Relaxed structures from a DFT study of interstitial H near the interface of monoclinic HfO2(001) on amorphous SiO2

They can include metastable forms and reference structures, such as a clean host or a free molecule. Learned potentials proposed many of the starting structures, and made any amorphous part.

A periodic cell (HHf50O178Si39, charge +1), relaxed in r2SCAN:
268
Lattice="11.4649 0 0 0.1224 11.5557 0 0 0 26.6217" pbc="T T T"
O 0.525 4.072 0.038
O 10.48 1.836 0.092
O 2.881 8.645 0.09
O 7.927 8.842 0.108
O 3.433 11.31 0.102
O 1.18 6.727 0.206
O 6.118 4.156 0.288
O 2.769 2.281 0.517
O 9.638 5.29 0.534
O 0.589 9.296 0.54
O 7.449 0.245 0.623
O 5.476 6.995 0.735
Hf 5.675 11.403 0.66
Hf 3.563 6.774 0.906
Hf 9.984 9.014 0.964
Hf 0.767 2.225 1.209
Hf 7.731 4.499 1.214
Hf 9.12 0.794 1.39
Hf 4.703 3.186 1.37
Hf 0.116 5.572 1.558
Hf 2.4 10.096 1.557
O 3.584 4.901 1.739
Hf 6.813 7.999 1.669
O 1.167 0.294 1.781
O 8.29 2.697 1.789
O 5.818 9.725 1.875
O 10.627 7.351 1.997
O 5.459 1.447 2.36
O 10.129 10.695 2.406
O 0.903 3.769 2.532
O 7.736 6.168 2.454
O 3.271 8.333 2.561
O 10.802 1.753 2.732
O 8.607 8.675 2.708
O 6.278 4.031 2.809
O 1.642 6.262 2.832
O 3.835 10.961 2.799
O 3.545 2.861 3.234
O 10.325 5.121 3.233
O 8.141 0.574 3.279
O 1.278 9.745 3.367
O 5.875 7.588 3.494
Hf 0.205 0.012 3.657
Hf 7.133 2.308 3.672
Hf 2.612 4.607 3.684
Hf 9.481 6.964 3.689
Hf 4.825 9.354 3.744
Hf 3.976 1.058 4.026
Hf 10.848 3.357 4.145
Hf 1.759 7.886 4.078
Hf 8.658 10.316 4.068
Hf 6.305 5.687 4.157
O 1.931 0.822 4.389
O 6.649 10.056 4.431
O 8.844 3.048 4.497
O 4.294 5.414 4.465
O 11.186 7.619 4.567
O 5.873 1.327 5.034
O 1.303 3.64 5.101
O 8.203 5.927 5.112
O 10.557 10.512 5.063
O 3.596 8.299 5.165
O 11.139 1.46 5.327
O 6.585 3.795 5.379
O 2.035 6.109 5.427
O 8.862 8.388 5.355
O 4.397 10.746 5.357
O 3.594 2.026 5.919
O 8.298 11.291 5.92
O 10.488 4.384 5.959
O 5.929 6.588 6.044
O 1.352 8.76 6.104
Hf 1.589 1.738 6.277
Hf 8.467 4.06 6.343
Hf 10.655 8.652 6.343
Hf 6.311 10.973 6.289
Hf 3.917 6.351 6.381
H 1.371 7.946 6.649
Hf 9.908 0.432 6.724
Hf 5.32 2.75 6.718
Hf 0.755 5.054 6.791
Hf 7.648 7.326 6.793
Hf 3.22 9.705 6.79
O 2.089 11.389 6.973
O 8.966 2.238 7.125
O 4.35 4.533 7.128
O 6.69 9.123 7.093
O 11.314 6.893 7.218
O 10.87 10.262 7.648
O 6.214 1.046 7.659
O 1.648 3.355 7.706
O 8.571 5.655 7.768
O 4.027 7.951 7.768
O 0.113 1.283 7.941
O 4.781 10.526 7.939
O 7.014 3.627 7.994
O 2.438 5.936 8.04
O 9.316 8.201 8.007
O 8.833 0.088 8.524
O 4.293 2.447 8.547
O 2.063 9.312 8.531
O 11.157 4.72 8.621
O 6.662 7.031 8.69
Hf 7.915 1.88 8.913
Hf 1.094 11.103 8.878
Hf 3.324 4.218 8.983
Hf 5.677 8.803 8.967
Hf 10.232 6.522 9.074
Hf 4.712 0.617 9.301
Hf 0.167 2.895 9.377
Hf 9.386 9.837 9.377
Hf 7.106 5.2 9.453
Hf 2.513 7.554 9.493
O 2.706 0.285 9.629
O 7.397 9.543 9.723
O 9.642 2.447 9.86
O 5.096 4.894 9.864
O 0.535 7.107 9.917
O 11.275 10.132 10.201
O 6.602 0.845 10.26
O 2.031 3.182 10.298
O 8.978 5.384 10.402
O 4.449 7.738 10.409
O 0.462 0.995 10.541
O 7.339 3.296 10.543
O 5.139 10.237 10.517
O 2.84 5.609 10.646
O 9.694 7.93 10.707
O 4.323 1.621 11.074
O 2.122 8.829 11.129
O 8.977 10.955 11.138
O 11.261 3.863 11.259
Hf 2.314 1.215 11.528
O 6.723 6.103 11.526
Hf 9.224 3.622 11.604
Hf 7.064 10.465 11.613
Hf 4.717 5.906 11.657
Hf 0.122 8.244 11.72
Hf 6.139 2.194 11.812
Hf 10.764 11.537 11.843
Hf 3.874 9.46 11.921
Hf 1.558 4.591 12.05
O 3.028 11.14 12.322
Hf 8.416 7.026 12.39
O 7.524 8.755 12.36
O 5.011 3.851 12.502
O 1.47 6.865 12.58
O 11.003 9.828 12.705
O 9.647 1.657 12.797
O 2.543 2.884 12.845
O 7.222 0.663 12.885
O 4.019 7.693 13.012
O 0.712 0.659 13.141
O 7.615 3.068 13.057
O 9.355 4.933 13.099
O 5.464 10.504 13.092
O 10.49 7.063 13.161
O 3.288 5.38 13.291
O 4.784 1.587 13.607
Si 3.996 3.091 13.558
Si 2.721 6.877 13.609
Si 8.26 1.701 13.661
O 0.474 4.77 13.664
Si 10.589 5.581 13.951
Si 5.04 0.041 14.255
O 1.607 9.83 14.263
O 8.089 6.937 14.359
Si 0.847 11.301 14.471
O 10.796 11.048 15.041
O 3.868 3.49 15.071
O 2.297 7.409 15.078
O 3.929 11.02 15.081
O 8.213 1.671 15.281
O 6.148 0.242 15.396
O 10.41 5.401 15.549
Si 1.6 8.805 15.54
O 8.948 9.147 15.523
O 1.539 0.427 15.715
Si 8.234 7.69 15.766
O 11.509 8.653 15.928
Si 10.342 9.798 15.99
Si 6.896 1.386 16.246
Si 2.91 11.126 16.319
O 6.004 2.742 16.42
O 6.769 7.858 16.4
Si 4.609 3.585 16.494
O 2.428 9.607 16.694
O 4.782 5.168 16.75
O 9.057 6.947 16.979
Si 10.269 5.886 17.087
O 3.551 2.984 17.543
O 10.23 10.345 17.488
O 3.443 0.331 17.569
O 0.18 6.59 17.568
O 7.206 0.788 17.713
O 4.58 7.716 17.653
Si 6.093 8.321 17.778
Si 4.218 6.151 17.918
O 6.332 9.907 17.857
O 2.64 5.985 18.117
O 10.018 4.726 18.234
Si 3.096 1.695 18.388
O 1.519 1.699 18.699
Si 7.038 11.08 18.721
Si 1.229 6.38 18.774
Si 10.073 10.589 19.065
O 5.008 5.654 19.238
O 6.675 7.696 19.173
O 8.476 10.687 19.375
O 10.751 0.377 19.452
O 1.379 7.732 19.627
O 3.991 1.729 19.714
Si 10.726 4.4 19.693
O 0.671 5.199 19.727
Si 0.394 1.476 19.85
O 10.769 9.378 19.894
O 5.947 11.366 19.876
O 11.03 2.847 19.973
Si 6.166 6.432 20.044
O 7.409 5.457 20.329
Si 0.75 8.928 20.485
O 1.827 10.149 20.458
Si 4.832 0.776 20.701
O 9.819 4.868 20.955
O 1.19 1.023 21.214
O 5.866 1.694 21.526
O 5.481 6.818 21.474
Si 8.346 5.011 21.567
Si 2.2 11.257 21.597
O 3.808 11.554 21.582
O 5.234 4.181 21.965
O 0.564 8.485 22.041
O 7.764 3.59 22.159
Si 6.262 2.994 22.37
Si 5.037 5.686 22.542
O 8.3 6.176 22.722
O 1.707 10.622 23.034
O 3.538 5.806 23.072
Si 0.746 9.334 23.402
O 6.055 2.484 23.908
O 5.983 5.81 23.854
O 10.767 9.794 23.949
Si 7.374 6.582 24.003
O 10.118 0.688 24.322
O 1.686 4.701 24.346
O 7.098 8.148 24.263
O 11.239 2.97 24.399
Si 3.206 5.169 24.53
O 8.27 10.402 24.496
O 3.522 1.409 24.586
O 1.328 8.409 24.6
O 10.679 5.482 24.754
Si 9.8 10.752 24.793
Si 4.794 2.423 24.89
O 4.103 3.872 24.934
Si 0.317 4.35 25.047
Si 11.083 1.6 25.191
O 8.112 6.01 25.343
Si 7.261 9.403 25.285
O 1.114 1.056 25.677
O 3.454 6.228 25.673
O 5.93 10.194 25.707
Si 9.665 6.202 25.777
Si 2.749 1.077 25.974
O 10.127 7.711 26.007
Si 1.38 8.215 26.194
O 5.202 1.818 26.365
O 9.973 10.757 26.417

A periodic cell (HHf50O178Si39, charge +1), relaxed in r2SCAN:
268
Lattice="11.4649 0 0 0.1224 11.5557 0 0 0 26.6217" pbc="T T T"
O 0.527 4.073 0.03
O 10.483 1.831 0.079
O 2.878 8.634 0.075
O 7.931 8.845 0.096
O 3.441 11.313 0.08
O 1.169 6.727 0.191
O 6.128 4.152 0.291
O 2.771 2.286 0.5
O 9.645 5.285 0.525
O 0.585 9.305 0.49
O 7.442 0.261 0.588
O 5.457 7.007 0.727
Hf 5.673 11.402 0.654
Hf 3.547 6.771 0.92
Hf 9.991 9.014 0.945
Hf 0.771 2.231 1.196
Hf 7.745 4.489 1.211
Hf 9.114 0.787 1.366
Hf 4.708 3.18 1.368
Hf 2.401 10.09 1.528
Hf 0.129 5.576 1.558
Hf 6.814 7.993 1.649
O 3.604 4.895 1.746
O 1.183 0.306 1.756
O 8.299 2.69 1.795
O 5.849 9.732 1.88
O 10.626 7.349 1.987
O 5.463 1.444 2.356
O 7.743 6.164 2.44
O 10.116 10.692 2.363
O 0.908 3.769 2.527
O 3.285 8.347 2.556
O 10.807 1.746 2.725
O 8.606 8.666 2.699
O 6.293 4.022 2.814
O 1.666 6.268 2.814
O 3.841 10.957 2.78
O 3.533 2.845 3.225
O 10.311 5.1 3.211
O 8.121 0.553 3.253
O 1.232 9.721 3.253
O 5.879 7.571 3.474
Hf 0.33 11.553 3.618
Hf 7.136 2.291 3.668
Hf 2.617 4.614 3.679
Hf 9.468 6.948 3.663
Hf 4.835 9.345 3.732
Hf 3.968 1.048 4.018
Hf 10.853 3.351 4.133
Hf 1.783 7.925 4.1
Hf 8.658 10.305 4.051
Hf 6.31 5.684 4.151
O 1.93 0.778 4.406
O 8.851 3.016 4.511
O 4.317 5.381 4.475
O 11.223 7.506 4.544
O 6.651 10.011 4.46
O 5.863 1.31 5.03
O 10.519 10.553 4.987
O 1.308 3.625 5.092
O 8.209 5.909 5.099
O 3.643 8.239 5.151
O 11.153 1.47 5.332
O 8.933 8.355 5.346
O 4.374 10.714 5.349
O 6.597 3.78 5.388
O 2.06 6.07 5.412
O 3.6 2.033 5.912
O 1.354 8.969 5.904
O 8.271 11.318 5.896
O 10.498 4.372 5.953
O 5.953 6.606 6.041
Hf 1.598 1.74 6.278
Hf 8.476 4.072 6.333
Hf 10.822 8.51 6.27
Hf 6.277 10.959 6.286
Hf 3.922 6.342 6.369
Hf 9.864 0.471 6.652
Hf 5.328 2.74 6.715
Hf 3.13 9.636 6.738
Hf 0.786 5.034 6.772
Hf 7.671 7.355 6.777
H 0.513 10.453 6.792
O 2.126 11.423 7.028
O 8.98 2.237 7.137
O 4.384 4.53 7.141
O 6.733 9.142 7.13
O 11.311 6.822 7.22
O 11.194 10.348 7.388
O 6.244 1.037 7.663
O 1.672 3.352 7.708
O 8.584 5.693 7.751
O 4.012 7.947 7.76
O 4.778 10.521 7.938
O 0.129 1.293 7.964
O 7.058 3.618 8.005
O 2.449 5.916 8.041
O 9.426 8.287 8.009
O 4.308 2.432 8.549
O 2.041 9.315 8.524
O 9.051 11.554 8.486
O 11.156 4.701 8.619
O 6.674 7.044 8.686
Hf 7.943 1.846 8.915
Hf 1.15 11.156 8.948
Hf 3.34 4.211 8.982
Hf 5.638 8.803 8.957
Hf 10.236 6.51 9.058
Hf 4.741 0.601 9.297
Hf 0.179 2.897 9.375
Hf 7.114 5.206 9.437
Hf 2.493 7.553 9.454
Hf 9.285 9.777 9.485
O 2.747 0.281 9.685
O 7.341 9.502 9.81
O 9.66 2.391 9.886
O 5.11 4.893 9.869
O 0.524 7.1 9.92
O 11.214 10.18 10.109
O 6.623 0.826 10.262
O 2.041 3.18 10.304
O 8.984 5.36 10.373
O 4.42 7.739 10.393
O 7.355 3.281 10.531
O 5.115 10.242 10.538
O 0.499 1.004 10.571
O 2.842 5.605 10.643
O 9.675 7.92 10.731
O 4.345 1.624 11.082
O 2.092 8.848 11.111
O 8.943 10.949 11.196
O 11.264 3.864 11.262
O 6.729 6.121 11.526
Hf 2.34 1.235 11.563
Hf 9.228 3.623 11.597
Hf 4.717 5.918 11.645
Hf 0.121 8.219 11.725
Hf 7.022 10.464 11.68
Hf 10.633 0.009 11.826
Hf 6.146 2.207 11.808
Hf 3.832 9.472 11.918
Hf 1.56 4.597 12.044
Hf 8.399 7.029 12.43
O 7.532 8.771 12.435
O 3.016 11.152 12.364
O 5.023 3.867 12.5
O 1.474 6.866 12.578
O 11.037 9.843 12.646
O 9.638 1.659 12.803
O 7.201 0.68 12.904
O 2.553 2.906 12.86
O 4.009 7.712 13.008
O 7.621 3.083 13.059
O 9.362 4.946 13.084
O 5.434 10.515 13.124
O 0.69 0.667 13.155
O 10.488 7.077 13.191
O 3.298 5.391 13.287
O 4.778 1.61 13.619
Si 4.009 3.123 13.567
Si 2.723 6.883 13.61
Si 8.254 1.713 13.669
O 0.479 4.781 13.665
Si 10.591 5.582 13.958
Si 5.015 0.067 14.276
O 1.59 9.825 14.267
O 8.07 6.904 14.389
Si 0.818 11.293 14.473
O 10.758 11.018 15.01
O 3.888 3.531 15.078
O 2.29 7.409 15.078
O 3.893 11.072 15.098
O 8.206 1.679 15.287
O 6.132 0.255 15.411
Si 1.592 8.803 15.546
O 8.936 9.117 15.536
O 10.396 5.383 15.551
O 1.481 0.408 15.741
Si 8.22 7.665 15.792
O 11.503 8.651 15.943
Si 10.325 9.785 15.99
Si 6.893 1.395 16.256
Si 2.874 11.135 16.337
O 6.008 2.755 16.434
O 6.757 7.845 16.424
Si 4.617 3.6 16.508
O 2.425 9.602 16.696
O 4.799 5.178 16.781
O 9.046 6.92 16.998
Si 10.262 5.862 17.093
O 3.547 2.985 17.537
O 10.213 10.362 17.477
O 3.401 0.333 17.592
O 0.174 6.569 17.562
O 7.208 0.795 17.719
O 4.567 7.728 17.671
Si 6.081 8.329 17.796
Si 4.213 6.16 17.938
O 6.331 9.915 17.856
O 2.635 5.978 18.113
O 10.017 4.703 18.239
Si 3.082 1.711 18.398
O 1.505 1.74 18.712
Si 7.036 11.086 18.724
Si 1.223 6.37 18.771
Si 10.069 10.596 19.058
O 6.662 7.714 19.195
O 4.99 5.674 19.268
O 10.751 0.381 19.444
O 8.474 10.691 19.378
O 1.372 7.729 19.612
O 3.986 1.743 19.718
Si 10.721 4.396 19.704
O 0.669 5.191 19.727
Si 0.385 1.483 19.86
O 10.768 9.379 19.873
O 5.941 11.374 19.875
O 11.011 2.845 20.006
Si 6.159 6.447 20.065
O 7.403 5.469 20.331
O 1.826 10.147 20.446
Si 0.746 8.927 20.47
Si 4.827 0.784 20.701
O 9.815 4.886 20.956
O 1.185 1.016 21.215
O 5.859 1.7 21.526
O 5.486 6.83 21.5
Si 8.341 5.018 21.568
Si 2.198 11.249 21.59
O 3.805 11.552 21.574
O 5.233 4.189 21.97
O 0.554 8.481 22.023
O 7.763 3.593 22.15
Si 6.262 3 22.37
Si 5.035 5.69 22.557
O 8.294 6.178 22.726
O 1.707 10.609 23.023
O 3.536 5.814 23.082
Si 0.743 9.323 23.388
O 6.065 2.487 23.907
O 5.983 5.803 23.868
O 10.766 9.786 23.938
Si 7.371 6.581 24.01
O 10.122 0.684 24.302
O 1.686 4.688 24.336
O 7.092 8.146 24.26
O 11.233 2.969 24.39
Si 3.202 5.165 24.535
O 8.265 10.4 24.475
O 3.528 1.414 24.571
O 1.333 8.388 24.572
O 10.678 5.479 24.742
Si 9.796 10.749 24.773
Si 4.8 2.424 24.885
O 4.11 3.874 24.928
Si 0.315 4.347 25.039
Si 11.084 1.596 25.178
O 8.112 6.008 25.346
Si 7.26 9.405 25.276
O 1.118 1.057 25.657
O 3.44 6.211 25.688
O 5.927 10.189 25.703
Si 9.669 6.198 25.77
Si 2.753 1.081 25.958
O 10.126 7.708 25.99
Si 1.378 8.208 26.169
O 5.203 1.819 26.36
O 9.963 10.758 26.395

A periodic cell (HHf50O178Si39, charge +1), relaxed in HSE06:
268
Lattice="11.4649 0 0 0.1224 11.5557 0 0 0 26.6217" pbc="T T T"
O 0.518 4.09 0.034
O 10.486 1.843 0.085
O 2.882 8.652 0.096
O 7.936 8.849 0.11
O 3.442 11.332 0.102
O 1.188 6.744 0.214
O 6.126 4.158 0.304
O 2.774 2.306 0.506
O 9.63 5.304 0.533
O 0.591 9.313 0.514
O 7.446 0.268 0.609
O 5.474 7.019 0.746
Hf 5.681 11.411 0.651
Hf 3.564 6.783 0.908
Hf 9.995 9.025 0.96
Hf 0.774 2.255 1.192
Hf 7.73 4.508 1.233
Hf 9.111 0.812 1.381
Hf 4.706 3.193 1.377
Hf 0.113 5.595 1.562
Hf 2.397 10.109 1.553
Hf 6.816 8.013 1.678
O 1.184 0.33 1.767
O 8.29 2.705 1.799
O 3.6 4.915 1.754
O 5.826 9.742 1.888
O 10.638 7.372 2.018
O 5.454 1.458 2.363
O 10.12 10.715 2.39
O 0.897 3.792 2.527
O 7.735 6.183 2.466
O 3.268 8.35 2.573
O 10.807 1.778 2.713
O 8.617 8.682 2.719
O 6.288 4.035 2.822
O 1.651 6.273 2.827
O 3.831 10.959 2.81
O 3.524 2.855 3.221
O 10.323 5.136 3.228
O 8.142 0.576 3.273
O 1.239 9.752 3.289
O 5.866 7.591 3.492
Hf 0.188 0.047 3.604
Hf 7.137 2.308 3.676
Hf 2.614 4.617 3.679
Hf 9.491 6.974 3.702
Hf 4.828 9.358 3.749
Hf 3.968 1.062 4.028
Hf 1.76 7.906 4.074
Hf 8.669 10.324 4.077
Hf 10.85 3.374 4.151
Hf 6.303 5.695 4.17
O 1.923 0.782 4.409
O 6.662 10.045 4.443
O 8.849 3.054 4.5
O 4.296 5.404 4.481
O 11.213 7.591 4.599
O 5.865 1.327 5.032
O 10.573 10.557 5.044
O 1.306 3.654 5.098
O 8.198 5.941 5.117
O 3.568 8.289 5.19
O 11.146 1.484 5.321
O 6.596 3.791 5.383
O 2.037 6.128 5.422
O 8.912 8.388 5.38
O 4.408 10.727 5.366
H 1.067 10.037 5.633
O 3.592 2.041 5.899
O 1.307 9.142 5.899
O 8.301 11.3 5.91
O 10.493 4.401 5.951
O 5.928 6.601 6.043
Hf 1.592 1.742 6.276
Hf 8.476 4.06 6.344
Hf 6.318 10.97 6.289
Hf 3.909 6.35 6.381
Hf 10.715 8.588 6.381
Hf 9.912 0.433 6.716
Hf 5.32 2.751 6.717
Hf 0.767 5.068 6.792
Hf 7.656 7.331 6.799
Hf 3.234 9.677 6.817
O 2.13 11.416 7.01
O 8.974 2.24 7.129
O 4.358 4.53 7.134
O 6.704 9.127 7.106
O 11.327 6.882 7.244
O 10.87 10.259 7.634
O 6.21 1.044 7.657
O 1.643 3.353 7.704
O 8.565 5.654 7.767
O 4.03 7.948 7.779
O 0.116 1.273 7.938
O 4.794 10.515 7.949
O 7.02 3.618 7.992
O 2.45 5.916 8.038
O 9.331 8.186 8.03
O 8.83 0.08 8.511
O 4.284 2.432 8.533
O 2.022 9.283 8.484
O 11.157 4.711 8.612
O 6.666 7.026 8.685
Hf 7.916 1.872 8.907
Hf 1.097 11.101 8.875
Hf 3.328 4.207 8.979
Hf 5.687 8.795 8.975
Hf 10.229 6.505 9.085
Hf 4.71 0.611 9.303
Hf 0.164 2.892 9.375
Hf 7.103 5.193 9.45
Hf 9.382 9.836 9.374
Hf 2.494 7.544 9.476
O 2.711 0.255 9.648
O 7.401 9.534 9.738
O 9.643 2.435 9.863
O 5.098 4.886 9.864
O 0.532 7.089 9.93
O 11.266 10.137 10.192
O 6.594 0.847 10.258
O 2.026 3.18 10.297
O 8.972 5.367 10.391
O 4.437 7.736 10.4
O 0.472 0.99 10.54
O 7.346 3.289 10.535
O 5.149 10.227 10.523
O 2.842 5.602 10.638
O 9.701 7.912 10.722
O 4.32 1.626 11.063
O 2.119 8.825 11.105
O 8.978 10.953 11.134
O 11.259 3.861 11.247
Hf 2.321 1.211 11.528
O 6.722 6.11 11.516
Hf 9.226 3.615 11.595
Hf 4.716 5.912 11.642
Hf 7.069 10.46 11.62
Hf 0.12 8.235 11.722
Hf 6.135 2.198 11.809
Hf 10.766 11.533 11.837
Hf 3.864 9.459 11.912
Hf 1.556 4.591 12.041
O 3.025 11.134 12.323
Hf 8.411 7.026 12.407
O 7.526 8.757 12.377
O 5.014 3.857 12.495
O 1.471 6.86 12.578
O 11.017 9.829 12.697
O 9.642 1.649 12.795
O 2.547 2.888 12.841
O 7.215 0.669 12.881
O 7.622 3.065 13.043
O 4.013 7.688 12.998
O 0.703 0.646 13.147
O 9.349 4.941 13.083
O 5.458 10.511 13.091
O 10.487 7.061 13.175
O 3.287 5.376 13.278
O 4.787 1.601 13.591
Si 3.998 3.108 13.55
O 0.466 4.767 13.649
Si 2.722 6.871 13.6
Si 8.257 1.701 13.655
Si 10.583 5.572 13.945
Si 5.038 0.057 14.243
O 1.608 9.819 14.264
O 8.079 6.924 14.372
Si 0.833 11.279 14.47
O 10.788 11.014 15.046
O 3.89 3.502 15.064
O 2.309 7.405 15.068
O 3.919 11.066 15.071
O 8.206 1.679 15.273
O 6.143 0.258 15.385
O 10.405 5.367 15.539
Si 1.622 8.801 15.541
O 8.976 9.1 15.554
O 1.512 0.404 15.719
Si 8.238 7.658 15.784
O 11.543 8.65 15.962
Si 10.359 9.772 16.011
Si 6.895 1.392 16.241
Si 2.903 11.131 16.309
O 6.007 2.747 16.43
O 6.78 7.856 16.422
Si 4.612 3.586 16.496
O 2.467 9.601 16.677
O 4.775 5.164 16.769
O 9.044 6.884 16.984
Si 10.265 5.835 17.081
O 3.546 2.973 17.527
O 10.236 10.33 17.502
O 3.416 0.331 17.569
O 0.171 6.543 17.56
O 7.206 0.782 17.701
O 4.585 7.71 17.659
Si 6.093 8.319 17.791
Si 4.212 6.151 17.929
O 6.329 9.904 17.874
O 2.636 5.994 18.132
O 10.023 4.675 18.227
Si 3.085 1.697 18.383
O 1.512 1.716 18.704
Si 7.04 11.085 18.719
Si 1.212 6.362 18.774
Si 10.071 10.592 19.073
O 4.998 5.658 19.249
O 6.669 7.696 19.185
O 10.752 0.379 19.444
O 8.476 10.699 19.373
O 1.331 7.717 19.624
O 3.984 1.726 19.705
Si 10.721 4.378 19.694
O 0.662 5.18 19.726
Si 0.394 1.47 19.854
O 10.756 9.39 19.918
O 5.957 11.386 19.874
O 11.028 2.834 20.003
Si 6.157 6.434 20.05
O 7.394 5.455 20.329
Si 0.733 8.917 20.492
O 1.827 10.12 20.459
Si 4.827 0.78 20.693
O 9.805 4.862 20.94
O 1.193 0.997 21.205
O 5.841 1.706 21.527
O 5.473 6.825 21.477
Si 8.336 5.007 21.558
Si 2.205 11.234 21.586
O 3.809 11.54 21.562
O 5.235 4.194 21.981
O 0.553 8.476 22.047
O 7.757 3.588 22.151
Si 6.256 2.998 22.371
Si 5.036 5.699 22.549
O 8.296 6.176 22.707
O 1.717 10.606 23.024
O 3.538 5.817 23.08
Si 0.751 9.329 23.401
O 6.058 2.485 23.907
O 5.986 5.838 23.853
Si 7.383 6.596 23.99
O 10.78 9.801 23.956
O 10.133 0.693 24.319
O 1.691 4.699 24.347
O 7.119 8.161 24.257
O 11.235 2.982 24.399
Si 3.208 5.172 24.532
O 8.28 10.407 24.492
O 3.528 1.42 24.584
O 1.339 8.409 24.597
O 10.686 5.494 24.755
Si 9.809 10.76 24.789
Si 4.798 2.43 24.888
O 4.112 3.88 24.924
Si 0.318 4.36 25.043
Si 11.089 1.612 25.188
O 8.124 6.022 25.323
Si 7.275 9.409 25.285
O 1.124 1.087 25.677
O 3.45 6.218 25.684
O 5.944 10.193 25.709
Si 9.667 6.207 25.775
Si 2.76 1.098 25.974
O 10.134 7.709 26.021
Si 1.385 8.223 26.19
O 5.196 1.828 26.365
O 9.969 10.765 26.412
